Relaxed structures from a DFT study of the Σ59 (3 3 10)[1-10] symmetric tilt grain boundary in bcc Mo

They can include metastable forms and reference structures, such as a clean host or a free molecule. Learned potentials proposed many of the starting structures, and made any amorphous part.

One form of the boundary (Mo86), relaxed in r2SCAN:
86
Lattice="4.4559 0 0 0 12.1008 0 0 0 25.5311" pbc="T T T"
Mo 1.114 3.069 0.08
Mo 3.342 7.725 0.472
Mo 1.114 0.393 0.715
Mo 3.342 5.108 0.985
Mo 1.114 9.783 1.346
Mo 3.342 2.457 1.561
Mo 1.114 7.123 1.939
Mo 3.342 11.856 2.17
Mo 1.114 4.511 2.444
Mo 3.342 9.185 2.788
Mo 1.114 1.844 2.987
Mo 3.342 6.535 3.402
Mo 1.114 11.243 3.596
Mo 3.342 3.942 3.873
Mo 1.114 8.564 4.265
Mo 3.342 1.181 4.415
Mo 1.114 5.932 4.943
Mo 3.342 10.626 5.095
Mo 1.114 3.315 5.271
Mo 3.342 7.911 5.655
Mo 1.114 0.493 5.774
Mo 3.342 5.344 6.388
Mo 1.114 10.011 6.466
Mo 3.342 2.63 6.55
Mo 1.114 1.875 7.812
Mo 3.342 9.302 7.79
Mo 1.114 4.615 7.872
Mo 3.342 11.963 8.046
Mo 1.114 7.226 8.193
Mo 3.342 2.526 9.121
Mo 1.114 9.885 9.192
Mo 3.342 5.208 9.342
Mo 1.114 0.377 9.825
Mo 3.342 7.778 9.929
Mo 1.114 3.177 10.419
Mo 3.342 10.489 10.571
Mo 1.114 5.796 10.792
Mo 3.342 1.047 11.237
Mo 1.114 8.424 11.393
Mo 3.342 3.793 11.83
Mo 1.114 11.099 12.056
Mo 3.342 6.401 12.28
Mo 1.114 1.69 12.66
Mo 3.342 9.032 12.846
Mo 1.114 4.376 13.237
Mo 3.342 11.707 13.48
Mo 1.114 6.992 13.751
Mo 3.342 2.317 14.112
Mo 1.114 9.644 14.327
Mo 3.342 4.978 14.705
Mo 1.114 0.245 14.935
Mo 3.342 7.589 15.209
Mo 1.114 2.915 15.554
Mo 3.342 10.257 15.752
Mo 1.114 5.566 16.168
Mo 3.342 0.858 16.362
Mo 1.114 8.158 16.639
Mo 3.342 3.537 17.031
Mo 1.114 10.92 17.18
Mo 3.342 6.169 17.709
Mo 1.114 1.475 17.86
Mo 3.342 8.786 18.036
Mo 1.114 4.19 18.42
Mo 3.342 11.608 18.539
Mo 3.342 2.09 19.232
Mo 1.114 6.757 19.153
Mo 1.114 9.471 19.316
Mo 1.114 2.799 20.555
Mo 3.342 7.486 20.637
Mo 3.342 10.226 20.577
Mo 1.114 0.138 20.811
Mo 3.342 4.875 20.958
Mo 1.114 9.575 21.887
Mo 3.342 2.216 21.958
Mo 1.114 6.893 22.108
Mo 3.342 11.724 22.59
Mo 1.114 4.322 22.694
Mo 3.342 8.923 23.185
Mo 1.114 1.612 23.337
Mo 3.342 6.305 23.558
Mo 1.114 11.054 24.002
Mo 3.342 3.676 24.158
Mo 1.114 8.308 24.595
Mo 3.342 1.001 24.822
Mo 1.114 5.7 25.046
Mo 3.342 10.411 25.426

One form of the boundary (Mo86), relaxed in r2SCAN:
86
Lattice="4.4559 0 0 0 12.1008 0 0 0 25.5311" pbc="T T T"
Mo 1.114 2.915 0.107
Mo 3.342 7.589 0.451
Mo 1.114 0.245 0.725
Mo 3.342 4.978 0.956
Mo 1.114 9.644 1.334
Mo 3.342 2.317 1.549
Mo 1.114 6.992 1.91
Mo 3.342 11.707 2.18
Mo 1.114 4.376 2.423
Mo 3.342 9.031 2.814
Mo 1.114 1.689 3
Mo 3.342 6.401 3.38
Mo 1.114 11.099 3.604
Mo 3.342 3.793 3.831
Mo 1.114 8.424 4.268
Mo 3.342 1.047 4.424
Mo 1.114 5.796 4.868
Mo 3.342 10.489 5.089
Mo 1.114 3.177 5.241
Mo 3.342 7.778 5.732
Mo 1.114 0.377 5.836
Mo 3.342 5.208 6.318
Mo 3.342 2.526 6.539
Mo 1.114 9.885 6.468
Mo 1.114 7.226 7.468
Mo 3.342 11.963 7.614
Mo 1.114 1.875 7.849
Mo 1.114 4.615 7.789
Mo 3.342 9.302 7.871
Mo 3.342 2.63 9.11
Mo 1.114 10.011 9.194
Mo 3.342 5.344 9.273
Mo 1.114 0.493 9.887
Mo 3.342 7.911 10.006
Mo 1.114 3.315 10.39
Mo 3.342 10.626 10.566
Mo 1.114 5.932 10.717
Mo 3.342 1.181 11.246
Mo 1.114 8.564 11.395
Mo 3.342 3.942 11.787
Mo 1.114 11.243 12.064
Mo 3.342 6.535 12.258
Mo 1.114 1.844 12.674
Mo 3.342 9.186 12.872
Mo 1.114 4.512 13.217
Mo 3.342 11.856 13.491
Mo 1.114 7.123 13.721
Mo 3.342 2.457 14.099
Mo 1.114 9.783 14.314
Mo 3.342 5.109 14.675
Mo 1.114 0.394 14.946
Mo 3.342 7.725 15.189
Mo 1.114 3.069 15.58
Mo 3.342 10.411 15.766
Mo 1.114 5.7 16.146
Mo 3.342 1.001 16.37
Mo 1.114 8.308 16.596
Mo 3.342 3.677 17.033
Mo 1.114 11.054 17.189
Mo 3.342 6.305 17.634
Mo 1.114 1.612 17.855
Mo 3.342 8.923 18.007
Mo 1.114 4.323 18.498
Mo 3.342 11.724 18.601
Mo 1.114 6.893 19.084
Mo 3.342 2.216 19.234
Mo 1.114 9.575 19.305
Mo 3.342 4.875 20.234
Mo 1.114 0.138 20.38
Mo 1.114 2.799 20.636
Mo 3.342 7.486 20.554
Mo 3.342 10.226 20.614
Mo 1.114 9.471 21.876
Mo 3.342 2.09 21.96
Mo 1.114 6.757 22.038
Mo 3.342 11.608 22.652
Mo 1.114 4.19 22.771
Mo 3.342 8.785 23.155
Mo 1.114 1.474 23.331
Mo 3.342 6.169 23.483
Mo 1.114 10.92 24.011
Mo 3.342 3.537 24.161
Mo 1.114 8.158 24.553
Mo 3.342 0.857 24.83
Mo 1.114 5.566 25.024
Mo 3.342 10.257 25.439

One form of the boundary (Mo176), relaxed in r2SCAN:
176
Lattice="8.9117 0 0 0 12.1008 0 0 0 26.0494" pbc="T T T"
Mo 4.416 10.716 0.135
Mo 8.868 10.718 0.118
Mo 2.185 3.322 0.411
Mo 6.635 3.326 0.412
Mo 4.41 8.044 0.722
Mo 8.868 8.043 0.703
Mo 2.185 0.677 0.979
Mo 6.634 0.681 0.962
Mo 4.409 5.367 1.308
Mo 8.866 5.371 1.301
Mo 2.181 10.1 1.571
Mo 6.64 10.113 1.556
Mo 4.416 2.732 1.859
Mo 8.861 2.718 1.869
Mo 6.641 7.435 2.144
Mo 2.187 7.432 2.153
Mo 4.406 0.071 2.404
Mo 8.862 0.083 2.388
Mo 2.175 4.754 2.76
Mo 6.649 4.758 2.784
Mo 4.404 9.463 3.036
Mo 8.872 9.467 3.003
Mo 2.169 2.099 3.329
Mo 6.646 2.125 3.358
Mo 4.403 6.826 3.603
Mo 8.883 6.846 3.619
Mo 6.619 11.563 3.814
Mo 2.193 11.544 3.858
Mo 4.415 4.142 4.182
Mo 8.859 4.153 4.213
Mo 6.639 8.854 4.422
Mo 2.192 8.859 4.508
Mo 4.417 1.499 4.722
Mo 8.839 1.493 4.796
Mo 6.654 6.228 5.011
Mo 2.205 6.281 5.025
Mo 8.869 10.904 5.122
Mo 4.354 10.95 5.252
Mo 2.081 3.456 5.669
Mo 6.742 3.546 5.977
Mo 8.79 8.335 6.134
Mo 2.092 0.832 6.243
Mo 4.568 8.24 6.177
Mo 6.689 0.943 6.259
Mo 4.45 5.612 6.38
Mo 0.022 5.697 6.407
Mo 6.456 10.355 6.519
Mo 2.3 10.184 6.752
Mo 4.355 2.749 6.915
Mo 2.276 7.67 7.505
Mo 4.405 0.205 7.562
Mo 8.849 11.092 7.611
Mo 2.29 5.04 7.688
Mo 6.731 6.256 7.739
Mo 8.861 1.623 7.796
Mo 6.782 8.802 8.384
Mo 8.839 4.136 8.55
Mo 4.683 4.303 8.778
Mo 2.205 11.749 8.893
Mo 6.69 11.662 8.919
Mo 4.448 6.995 9.04
Mo 6.57 2.188 9.122
Mo 0.135 6.883 9.055
Mo 2.347 2.286 9.163
Mo 4.394 9.6 9.328
Mo 0.145 9.507 9.63
Mo 6.785 4.899 10.047
Mo 2.268 4.855 10.175
Mo 0.02 0.231 10.273
Mo 4.484 0.179 10.291
Mo 2.299 7.544 10.506
Mo 6.722 7.552 10.576
Mo 0.038 2.808 10.791
Mo 4.499 2.809 10.88
Mo 2.278 10.202 11.087
Mo 6.723 10.195 11.119
Mo 0.033 5.494 11.443
Mo 4.52 5.515 11.485
Mo 2.258 0.798 11.681
Mo 6.735 0.777 11.697
Mo 4.492 8.177 11.939
Mo 0.06 8.149 11.974
Mo 2.267 3.421 12.291
Mo 6.733 3.411 12.268
Mo 0.051 10.806 12.536
Mo 4.492 10.81 12.519
Mo 2.281 6.137 12.915
Mo 6.729 6.12 12.893
Mo 0.044 1.383 13.143
Mo 4.496 1.385 13.159
Mo 2.276 8.775 13.437
Mo 6.727 8.779 13.436
Mo 0.044 4.058 13.728
Mo 4.502 4.057 13.746
Mo 2.278 11.42 13.987
Mo 6.726 11.424 14.004
Mo 0.045 6.73 14.326
Mo 4.503 6.734 14.332
Mo 2.271 1.988 14.58
Mo 6.731 2 14.596
Mo 0.051 9.383 14.893
Mo 4.496 9.369 14.883
Mo 2.271 4.666 15.168
Mo 6.725 4.669 15.177
Mo 0.05 12.017 15.412
Mo 4.505 12.029 15.429
Mo 2.263 7.343 15.809
Mo 6.736 7.347 15.785
Mo 0.04 2.634 16.028
Mo 4.508 2.638 16.061
Mo 2.266 9.975 16.383
Mo 6.743 10.002 16.353
Mo 0.029 5.254 16.644
Mo 4.508 5.275 16.628
Mo 2.292 0.538 16.839
Mo 6.718 0.557 16.883
Mo 0.053 7.948 17.238
Mo 4.497 7.959 17.207
Mo 2.273 3.246 17.447
Mo 6.72 3.242 17.533
Mo 4.495 10.602 17.747
Mo 0.073 10.607 17.821
Mo 2.258 5.873 18.036
Mo 0.042 1.197 18.147
Mo 6.707 5.82 18.05
Mo 4.558 1.151 18.277
Mo 6.83 8.645 18.694
Mo 2.169 8.555 19.002
Mo 0.121 3.765 19.159
Mo 4.343 3.861 19.202
Mo 2.223 11.158 19.284
Mo 6.82 11.268 19.268
Mo 8.89 6.404 19.432
Mo 4.461 6.489 19.405
Mo 2.455 1.746 19.544
Mo 6.611 1.917 19.777
Mo 4.556 9.352 19.94
Mo 6.636 4.431 20.53
Mo 0.062 1.009 20.635
Mo 4.506 11.896 20.586
Mo 6.621 7.06 20.713
Mo 2.181 5.844 20.763
Mo 0.051 10.478 20.82
Mo 2.13 3.299 21.409
Mo 0.073 7.965 21.575
Mo 4.228 7.798 21.803
Mo 2.222 0.438 21.943
Mo 6.707 0.352 21.918
Mo 4.464 5.106 22.065
Mo 8.777 5.218 22.08
Mo 2.341 9.913 22.147
Mo 6.565 9.815 22.188
Mo 4.517 2.501 22.353
Mo 8.767 2.593 22.655
Mo 2.126 7.202 23.071
Mo 6.643 7.245 23.2
Mo 4.428 11.922 23.316
Mo 8.892 11.87 23.297
Mo 6.613 4.557 23.531
Mo 2.19 4.549 23.601
Mo 8.874 9.293 23.816
Mo 4.412 9.292 23.905
Mo 2.188 1.906 24.143
Mo 6.634 1.899 24.111
Mo 4.392 6.586 24.509
Mo 8.879 6.607 24.468
Mo 2.177 11.323 24.722
Mo 6.654 11.303 24.706
Mo 4.42 3.924 24.964
Mo 8.852 3.952 24.998
Mo 2.179 8.69 25.293
Mo 6.645 8.68 25.316
Mo 4.42 1.291 25.544
Mo 8.861 1.295 25.561
Mo 2.183 5.981 25.918
Mo 6.63 5.964 25.94

One form of the boundary (Mo84), relaxed in r2SCAN:
84
Lattice="4.4559 0 0 0 12.1008 0 0 0 24.9821" pbc="T T T"
Mo 1.114 2.747 0.036
Mo 3.342 7.466 0.306
Mo 1.114 0.092 0.557
Mo 3.342 4.834 0.87
Mo 1.114 9.535 1.153
Mo 3.342 2.146 1.45
Mo 1.114 6.859 1.773
Mo 3.342 11.588 2.013
Mo 1.114 4.214 2.347
Mo 3.342 8.918 2.622
Mo 1.114 1.527 2.915
Mo 3.342 6.263 3.222
Mo 1.114 10.988 3.439
Mo 3.342 3.622 3.74
Mo 1.114 8.301 4.072
Mo 3.342 0.881 4.338
Mo 1.114 5.65 4.709
Mo 3.342 10.393 4.895
Mo 1.114 2.966 5.175
Mo 3.342 7.628 5.544
Mo 1.114 0.293 5.91
Mo 3.342 5.019 6.117
Mo 1.114 9.778 6.239
Mo 3.342 2.26 6.431
Mo 1.114 7.103 7.169
Mo 1.114 4.458 7.51
Mo 3.342 11.99 7.517
Mo 3.342 9.225 7.6
Mo 3.342 2.917 8.705
Mo 1.114 10.095 8.852
Mo 3.342 5.548 8.98
Mo 1.114 0.693 9.081
Mo 3.342 8.03 9.741
Mo 1.114 3.395 9.973
Mo 3.342 10.772 10.187
Mo 1.114 6.069 10.377
Mo 3.342 1.278 10.709
Mo 1.114 8.711 11.086
Mo 3.342 4.053 11.379
Mo 1.114 11.406 11.6
Mo 3.342 6.671 11.937
Mo 1.114 1.944 12.184
Mo 3.342 9.354 12.527
Mo 1.114 4.635 12.797
Mo 3.342 12.009 13.048
Mo 1.114 7.267 13.361
Mo 3.342 2.566 13.644
Mo 1.114 9.955 13.941
Mo 3.342 5.242 14.264
Mo 1.114 0.513 14.505
Mo 3.342 7.887 14.838
Mo 1.114 3.183 15.113
Mo 3.342 10.574 15.406
Mo 1.114 5.838 15.713
Mo 3.342 1.113 15.93
Mo 1.114 8.479 16.231
Mo 3.342 3.8 16.563
Mo 1.114 11.22 16.829
Mo 3.342 6.451 17.2
Mo 1.114 1.708 17.386
Mo 3.342 9.134 17.666
Mo 1.114 4.473 18.035
Mo 3.342 11.808 18.401
Mo 1.114 7.082 18.608
Mo 3.342 2.323 18.73
Mo 1.114 9.841 18.923
Mo 3.342 4.998 19.66
Mo 1.114 0.111 20.008
Mo 3.342 7.643 20.001
Mo 1.114 2.876 20.091
Mo 1.114 9.184 21.196
Mo 3.342 2.005 21.343
Mo 1.114 6.553 21.471
Mo 3.342 11.408 21.572
Mo 1.114 4.071 22.232
Mo 3.342 8.706 22.464
Mo 1.114 1.329 22.678
Mo 3.342 6.031 22.868
Mo 1.114 10.822 23.2
Mo 3.342 3.39 23.577
Mo 1.114 8.048 23.87
Mo 3.342 0.695 24.091
Mo 1.114 5.43 24.428
Mo 3.342 10.156 24.675

One form of the boundary (Mo174), relaxed in r2SCAN:
174
Lattice="8.9117 0 0 0 12.1008 0 0 0 25.833" pbc="T T T"
Mo 0 8.842 0.193
Mo 4.456 8.843 0.177
Mo 2.224 1.461 0.511
Mo 6.688 1.461 0.511
Mo 0 6.179 0.789
Mo 4.456 6.175 0.787
Mo 2.22 10.883 1.088
Mo 6.691 10.883 1.088
Mo 0 3.503 1.407
Mo 4.456 3.504 1.4
Mo 2.225 8.225 1.651
Mo 6.687 8.225 1.651
Mo 0 0.864 1.97
Mo 4.456 0.859 1.952
Mo 2.219 5.573 2.226
Mo 6.693 5.573 2.226
Mo 4.456 10.278 2.51
Mo 0 10.266 2.556
Mo 2.228 2.904 2.853
Mo 6.683 2.904 2.853
Mo 0 7.635 3.122
Mo 4.456 7.601 3.064
Mo 2.216 0.285 3.377
Mo 6.696 0.285 3.377
Mo 0 4.935 3.689
Mo 4.456 4.942 3.693
Mo 2.212 9.618 3.963
Mo 6.7 9.618 3.963
Mo 0 2.305 4.394
Mo 4.456 2.304 4.382
Mo 2.203 6.998 4.558
Mo 6.709 6.998 4.558
Mo 4.456 11.777 4.735
Mo 0 11.743 4.801
Mo 2.217 4.27 5.067
Mo 6.695 4.27 5.067
Mo 4.456 8.923 5.292
Mo 0 9.038 5.737
Mo 2.228 1.738 5.825
Mo 6.683 1.738 5.825
Mo 4.456 6.32 5.906
Mo 0 6.364 5.917
Mo 2.229 11.144 6.024
Mo 6.683 11.144 6.024
Mo 2.216 5.558 7.207
Mo 6.696 5.558 7.207
Mo 0 0.871 7.277
Mo 4.456 0.963 7.266
Mo 2.168 8.314 7.326
Mo 6.744 8.314 7.326
Mo 4.456 10.358 7.258
Mo 0 3.462 7.591
Mo 4.456 3.54 7.615
Mo 2.127 10.789 8.456
Mo 6.784 10.789 8.456
Mo 0 6.163 8.58
Mo 4.456 6.152 8.581
Mo 2.219 1.44 8.728
Mo 6.692 1.44 8.728
Mo 0 8.767 8.944
Mo 4.456 8.727 9.184
Mo 2.221 4.027 9.314
Mo 6.69 4.027 9.314
Mo 0 11.486 9.737
Mo 4.456 11.519 9.765
Mo 2.211 6.763 9.943
Mo 6.701 6.763 9.943
Mo 0 2.047 10.167
Mo 4.456 2.044 10.151
Mo 2.22 9.383 10.558
Mo 6.692 9.383 10.558
Mo 0 4.684 10.775
Mo 4.456 4.693 10.773
Mo 2.22 0.024 11.147
Mo 6.692 0.024 11.147
Mo 0 7.376 11.419
Mo 4.456 7.364 11.433
Mo 2.228 2.655 11.639
Mo 6.684 2.655 11.639
Mo 0 10.021 11.991
Mo 4.456 10.036 12.004
Mo 2.222 5.302 12.227
Mo 6.689 5.302 12.227
Mo 0 0.615 12.563
Mo 4.456 0.611 12.556
Mo 2.228 7.97 12.847
Mo 6.684 7.97 12.847
Mo 0 3.259 13.11
Mo 4.456 3.258 13.094
Mo 2.224 10.639 13.427
Mo 6.688 10.639 13.427
Mo 0 5.922 13.706
Mo 4.456 5.926 13.704
Mo 2.22 1.218 14.005
Mo 6.691 1.218 14.005
Mo 0 8.597 14.324
Mo 4.456 8.597 14.317
Mo 2.225 3.876 14.568
Mo 6.687 3.876 14.568
Mo 0 11.237 14.886
Mo 4.456 11.242 14.868
Mo 2.219 6.528 15.142
Mo 6.693 6.528 15.142
Mo 4.456 1.822 15.426
Mo 0 1.835 15.472
Mo 2.228 9.196 15.769
Mo 6.683 9.196 15.769
Mo 0 4.466 16.038
Mo 4.456 4.5 15.98
Mo 2.216 11.816 16.294
Mo 6.696 11.816 16.294
Mo 0 7.166 16.605
Mo 4.456 7.159 16.61
Mo 2.212 2.483 16.879
Mo 6.7 2.483 16.879
Mo 0 9.795 17.31
Mo 4.456 9.797 17.298
Mo 2.203 5.103 17.474
Mo 6.709 5.103 17.474
Mo 4.456 0.324 17.651
Mo 0 0.358 17.718
Mo 2.217 7.831 17.984
Mo 6.695 7.831 17.984
Mo 4.456 3.177 18.209
Mo 0 3.063 18.653
Mo 2.228 10.363 18.741
Mo 6.683 10.363 18.741
Mo 0 5.737 18.833
Mo 4.456 5.781 18.822
Mo 2.229 0.957 18.94
Mo 6.683 0.957 18.94
Mo 2.216 6.543 20.123
Mo 6.696 6.543 20.123
Mo 4.456 1.743 20.175
Mo 2.168 3.787 20.243
Mo 6.744 3.787 20.243
Mo 4.456 11.138 20.182
Mo 0 11.23 20.194
Mo 0 8.638 20.507
Mo 4.456 8.56 20.532
Mo 2.127 1.311 21.373
Mo 6.784 1.311 21.373
Mo 0 5.938 21.497
Mo 4.456 5.949 21.498
Mo 2.219 10.66 21.644
Mo 6.692 10.66 21.644
Mo 0 3.334 21.86
Mo 4.456 3.374 22.101
Mo 2.221 8.074 22.231
Mo 6.69 8.074 22.231
Mo 0 0.615 22.653
Mo 4.456 0.582 22.682
Mo 2.211 5.338 22.86
Mo 6.701 5.338 22.86
Mo 0 10.054 23.084
Mo 4.456 10.057 23.067
Mo 2.22 2.718 23.474
Mo 6.692 2.718 23.474
Mo 0 7.417 23.691
Mo 4.456 7.407 23.689
Mo 2.22 12.076 24.064
Mo 6.692 12.076 24.064
Mo 0 4.725 24.336
Mo 4.456 4.737 24.349
Mo 2.228 9.445 24.555
Mo 6.684 9.445 24.555
Mo 0 2.08 24.907
Mo 4.456 2.064 24.921
Mo 2.222 6.799 25.143
Mo 6.689 6.799 25.143
Mo 0 11.486 25.479
Mo 4.456 11.49 25.473
Mo 2.228 4.131 25.764
Mo 6.684 4.131 25.764

The cleaved cell (Mo86), relaxed in r2SCAN:
86
Lattice="4.4559 0 0 0 12.1008 0 0 0 38.5311" pbc="T T F"
Mo 1.114 1.91 7.031
Mo 3.342 9.389 7.274
Mo 1.114 4.456 7.536
Mo 3.342 11.842 7.781
Mo 1.114 7.13 8.097
Mo 3.342 2.48 8.252
Mo 1.114 9.875 8.502
Mo 3.342 5.115 8.784
Mo 1.114 0.449 9.069
Mo 3.342 7.85 9.335
Mo 1.114 3.173 9.724
Mo 3.342 10.536 10.015
Mo 1.114 5.829 10.268
Mo 3.342 1.103 10.584
Mo 1.114 8.472 10.861
Mo 3.342 3.762 11.159
Mo 1.114 11.116 11.427
Mo 3.342 6.395 11.72
Mo 1.114 1.685 12.023
Mo 3.342 9.046 12.279
Mo 1.114 4.357 12.628
Mo 3.342 11.732 12.889
Mo 1.114 6.998 13.183
Mo 3.342 2.316 13.498
Mo 1.114 9.677 13.747
Mo 3.342 4.973 14.078
Mo 1.114 0.254 14.303
Mo 3.342 7.603 14.601
Mo 1.114 2.926 14.921
Mo 3.342 10.28 15.159
Mo 1.114 5.571 15.562
Mo 3.342 0.878 15.753
Mo 1.114 8.17 16.043
Mo 3.342 3.543 16.415
Mo 1.114 10.939 16.585
Mo 3.342 6.17 17.091
Mo 1.114 1.485 17.238
Mo 3.342 8.789 17.432
Mo 1.114 4.194 17.812
Mo 3.342 11.622 17.95
Mo 3.342 2.103 18.624
Mo 1.114 6.753 18.561
Mo 1.114 9.466 18.712
Mo 1.114 2.803 19.949
Mo 3.342 7.483 20.021
Mo 3.342 10.229 19.976
Mo 1.114 0.148 20.172
Mo 3.342 4.878 20.337
Mo 1.114 9.574 21.279
Mo 3.342 2.213 21.353
Mo 1.114 6.894 21.508
Mo 3.342 11.734 21.982
Mo 1.114 4.325 22.094
Mo 3.342 8.929 22.575
Mo 1.114 1.62 22.736
Mo 3.342 6.309 22.948
Mo 1.114 11.064 23.393
Mo 3.342 3.679 23.56
Mo 1.114 8.323 23.993
Mo 3.342 1.003 24.233
Mo 1.114 5.7 24.44
Mo 3.342 10.425 24.814
Mo 1.114 3.056 25.016
Mo 3.342 7.73 25.38
Mo 1.114 0.391 25.64
Mo 3.342 5.102 25.889
Mo 1.114 9.801 26.257
Mo 3.342 2.448 26.489
Mo 1.114 7.136 26.834
Mo 3.342 11.869 27.112
Mo 1.114 4.506 27.37
Mo 3.342 9.222 27.691
Mo 1.114 1.854 27.942
Mo 3.342 6.573 28.276
Mo 1.114 11.291 28.525
Mo 3.342 3.922 28.804
Mo 1.114 8.598 29.211
Mo 3.342 1.202 29.457
Mo 1.114 5.854 29.755
Mo 3.342 10.624 30.038
Mo 1.114 3.227 30.282
Mo 3.342 7.871 30.445
Mo 1.114 0.49 30.749
Mo 3.342 5.192 31.003
Mo 1.114 10.147 31.266
Mo 3.342 2.653 31.5

The cleaved cell (Mo86), relaxed in r2SCAN:
86
Lattice="4.4559 0 0 0 12.1008 0 0 0 38.5311" pbc="T T F"
Mo 1.114 11.215 6.755
Mo 1.114 1.813 7.283
Mo 3.342 9.527 7.438
Mo 1.114 4.476 7.83
Mo 3.342 11.919 7.972
Mo 1.114 7.111 8.37
Mo 3.342 2.48 8.523
Mo 1.114 9.854 8.799
Mo 3.342 5.115 9.089
Mo 1.114 0.481 9.416
Mo 3.342 7.798 9.638
Mo 1.114 3.159 9.997
Mo 3.342 10.497 10.29
Mo 1.114 5.806 10.565
Mo 3.342 1.087 10.865
Mo 1.114 8.433 11.163
Mo 3.342 3.742 11.44
Mo 1.114 11.092 11.724
Mo 3.342 6.375 11.994
Mo 1.114 1.675 12.336
Mo 3.342 9.026 12.562
Mo 1.114 4.343 12.915
Mo 3.342 11.71 13.168
Mo 1.114 6.991 13.467
Mo 3.342 2.294 13.78
Mo 1.114 9.654 14.033
Mo 3.342 4.956 14.368
Mo 1.114 0.238 14.599
Mo 3.342 7.579 14.895
Mo 1.114 2.908 15.22
Mo 3.342 10.256 15.442
Mo 1.114 5.543 15.858
Mo 3.342 0.855 16.037
Mo 1.114 8.146 16.334
Mo 3.342 3.517 16.704
Mo 1.114 10.918 16.874
Mo 3.342 6.147 17.392
Mo 1.114 1.464 17.531
Mo 3.342 8.768 17.719
Mo 1.114 4.175 18.102
Mo 3.342 11.599 18.232
Mo 3.342 2.079 18.913
Mo 1.114 6.733 18.853
Mo 1.114 9.448 19.004
Mo 1.114 2.78 20.243
Mo 3.342 7.474 20.316
Mo 3.342 10.222 20.265
Mo 1.114 0.132 20.484
Mo 3.342 4.864 20.644
Mo 3.342 2.204 21.638
Mo 1.114 9.565 21.573
Mo 1.114 6.881 21.793
Mo 3.342 11.718 22.275
Mo 1.114 4.305 22.387
Mo 3.342 8.915 22.86
Mo 1.114 1.597 23.046
Mo 3.342 6.292 23.229
Mo 1.114 11.044 23.697
Mo 3.342 3.66 23.857
Mo 1.114 8.304 24.274
Mo 3.342 0.993 24.513
Mo 1.114 5.677 24.718
Mo 3.342 10.41 25.111
Mo 1.114 3.039 25.305
Mo 3.342 7.722 25.662
Mo 1.114 0.367 25.969
Mo 3.342 5.091 26.168
Mo 1.114 9.792 26.569
Mo 3.342 2.425 26.779
Mo 1.114 7.141 27.12
Mo 3.342 11.864 27.384
Mo 1.114 4.498 27.657
Mo 3.342 9.222 28
Mo 1.114 1.823 28.228
Mo 3.342 6.565 28.552
Mo 1.114 11.221 28.908
Mo 3.342 3.899 29.102
Mo 1.114 8.526 29.466
Mo 3.342 1.175 29.728
Mo 1.114 5.885 30.019
Mo 3.342 10.524 30.177
Mo 1.114 3.231 30.553
Mo 3.342 7.881 30.724
Mo 1.114 0.836 31.087
Mo 3.342 5.212 31.25
Mo 3.342 2.527 31.776
